Relaxed crystal structures

C6H2O4Cl2 (P21/c), relaxed in r2SCAN+D4:
{"group": "P2_1/c", "cell": {"a": 7.56, "b": 5.471, "c": 9.993, "beta": 124.19}, "sites": [["C", "4e", 0.0926, 0.1992, 0.1103], ["C", "4e", 0.1225, 0.6693, 0.4715], ["C", "4e", 0.2272, 0.0272, 0.085], ["H", "4e", 0.3471, 0.1193, 0.759], ["O", "4e", 0.1928, 0.1258, 0.7159], ["O", "4e", 0.4202, 0.0668, 0.165], ["Cl", "4e", 0.2752, 0.6376, 0.9415]]}

(C6O2Cl4)(Cl2) (C2/m), relaxed in r2SCAN+D4:
{"group": "C2/m", "cell": {"a": 7.811, "b": 12.599, "c": 5.517, "beta": 95.26}, "sites": [["C", "4i", 0.1076, 0, 0.228], ["O", "4i", 0.1928, 0, 0.4233], ["C", "8j", 0.0518, 0.1007, 0.1049], ["Cl", "8j", 0.1234, 0.2136, 0.2463], ["Cl", "4i", 0.4228, 0, 0.8453]]}

(C6O2Cl4)(Cl2) (C2/c), relaxed in r2SCAN+D4:
{"group": "I2/a", "cell": {"a": 10.628, "b": 12.571, "c": 7.911, "beta": 92.65}, "sites": [["C", "8f", 0.3649, 0.0464, 0.106], ["O", "8f", 0.4622, 0.0465, 0.1925], ["C", "8f", 0.3038, 0.1474, 0.0488], ["C", "8f", 0.3026, 0.9457, 0.0512], ["Cl", "8f", 0.3771, 0.2611, 0.113], ["Cl", "8f", 0.3724, 0.8323, 0.1227], ["Cl", "8f", 0.6698, 0.0425, 0.4292]]}

(C6O2Cl4)(Cl2) (P21/c), relaxed in r2SCAN+D4:
{"group": "P2_1/a", "cell": {"a": 7.696, "b": 12.496, "c": 5.346, "beta": 96.22}, "sites": [["C", "4e", 0.1059, 0.033, 0.2271], ["O", "4e", 0.191, 0.0617, 0.4202], ["C", "4e", 0.0224, 0.1125, 0.0457], ["C", "4e", 0.0787, 0.9181, 0.1643], ["Cl", "4e", 0.0591, 0.2427, 0.1217], ["Cl", "4e", 0.1801, 0.8296, 0.371], ["Cl", "4e", 0.4209, 0.01, 0.8395]]}

(C6O2Br4)(Cl2) (P21/c), relaxed in r2SCAN+D4:
{"group": "P2_1/a", "cell": {"a": 7.865, "b": 13.049, "c": 5.609, "beta": 98}, "sites": [["C", "4e", 0.1048, 0.0338, 0.2201], ["O", "4e", 0.1898, 0.0624, 0.4056], ["C", "4e", 0.0212, 0.1079, 0.0398], ["C", "4e", 0.0776, 0.9232, 0.163], ["Br", "4e", 0.0594, 0.2456, 0.1149], ["Br", "4e", 0.1883, 0.8326, 0.3893], ["Cl", "4e", 0.4217, 0.0068, 0.8432]]}

(C6O2Cl4)(Cl2) (P-1), relaxed in r2SCAN+D4:
{"group": "P-1", "cell": {"a": 7.896, "b": 7.567, "c": 5.228, "alpha": 102.77, "beta": 94.9, "gamma": 59}, "sites": [["C", "2i", 0.0808, 0.0602, 0.239], ["O", "2i", 0.143, 0.1122, 0.4448], ["C", "2i", 0.9296, 0.2207, 0.0961], ["C", "2i", 0.1484, 0.8361, 0.1239], ["Cl", "2i", 0.8622, 0.4736, 0.2288], ["Cl", "2i", 0.3263, 0.6584, 0.2883], ["Cl", "2i", 0.4209, -0.0003, 0.8397]]}

(C6H2O2Cl2)(Cl2) (P-1), relaxed in r2SCAN+D4:
{"group": "P-1", "cell": {"a": 7.855, "b": 5.843, "c": 5.058, "alpha": 101.7, "beta": 94.4, "gamma": 68.88}, "sites": [["C", "2i", 0.0797, 0.082, 0.2498], ["O", "2i", 0.1445, 0.1497, 0.4657], ["C", "2i", 0.9427, 0.263, 0.111], ["C", "2i", 0.1337, 0.8124, 0.1205], ["H", "2i", 0.9045, 0.4572, 0.209], ["Cl", "2i", 0.2969, 0.6071, 0.2844], ["Cl", "2i", 0.415, 0.0169, 0.8407]]}

(C6H2O2Cl2)(Cl2) (P-1), relaxed in r2SCAN+rVV10:
{"group": "P-1", "cell": {"a": 7.724, "b": 5.805, "c": 5.012, "alpha": 101.29, "beta": 93.5, "gamma": 68.75}, "sites": [["C", "2i", 0.0804, 0.0828, 0.2495], ["O", "2i", 0.1456, 0.151, 0.4659], ["C", "2i", 0.9415, 0.2652, 0.1103], ["C", "2i", 0.1358, 0.8111, 0.1209], ["H", "2i", 0.9023, 0.4612, 0.2082], ["Cl", "2i", 0.3016, 0.6043, 0.2853], ["Cl", "2i", 0.4151, 0.0185, 0.8393]]}

(C6H2O2Cl2)(Cl2) (P21/c), relaxed in r2SCAN+D4:
{"group": "P2_1/c", "cell": {"a": 8.267, "b": 4.753, "c": 12.453, "beta": 124.32}, "sites": [["C", "4e", 0.2028, 0.0361, 0.0922], ["C", "4e", 0.067, 0.1913, 0.1007], ["C", "4e", 0.1334, 0.8441, 0.9906], ["O", "4e", 0.3979, 0.0585, 0.1793], ["H", "4e", 0.4324, 0.2287, 0.2319], ["Cl", "4e", 0.154, 0.4238, 0.2271], ["Cl", "4e", 0.3002, 0.6496, 0.9814]]}

(C6H2O2Cl2)(Cl2) (P1), relaxed in r2SCAN+D4:
{"group": "P1", "cell": {"a": 8.524, "b": 8.359, "c": 3.824, "alpha": 82.48, "beta": 59.29, "gamma": 100.05}, "sites": [["C", "1a", 0.1751, 0.0644, 0], ["C", "1a", 0.8325, 0.9131, 0.0441], ["C", "1a", 0.0456, 0.1628, 0.0265], ["C", "1a", 0.9634, 0.8137, 0.0286], ["C", "1a", 0.1282, 0.8858, -0.0087], ["C", "1a", 0.8845, 0.0928, 0.0529], ["O", "1a", 0.3177, 0.1247, -0.0029], ["O", "1a", 0.6952, 0.8547, 0.0338], ["H", "1a", 0.0859, 0.2932, 0.0252], ["H", "1a", 0.388, 0.3234, 0.043], ["Cl", "1a", 0.2865, 0.7801, -0.0534], ["Cl", "1a", 0.7285, 0.2015, 0.0888], ["Cl", "1a", 0.8964, 0.6088, 0.0421], ["Cl", "1a", 0.4441, 0.457, 0.142]]}
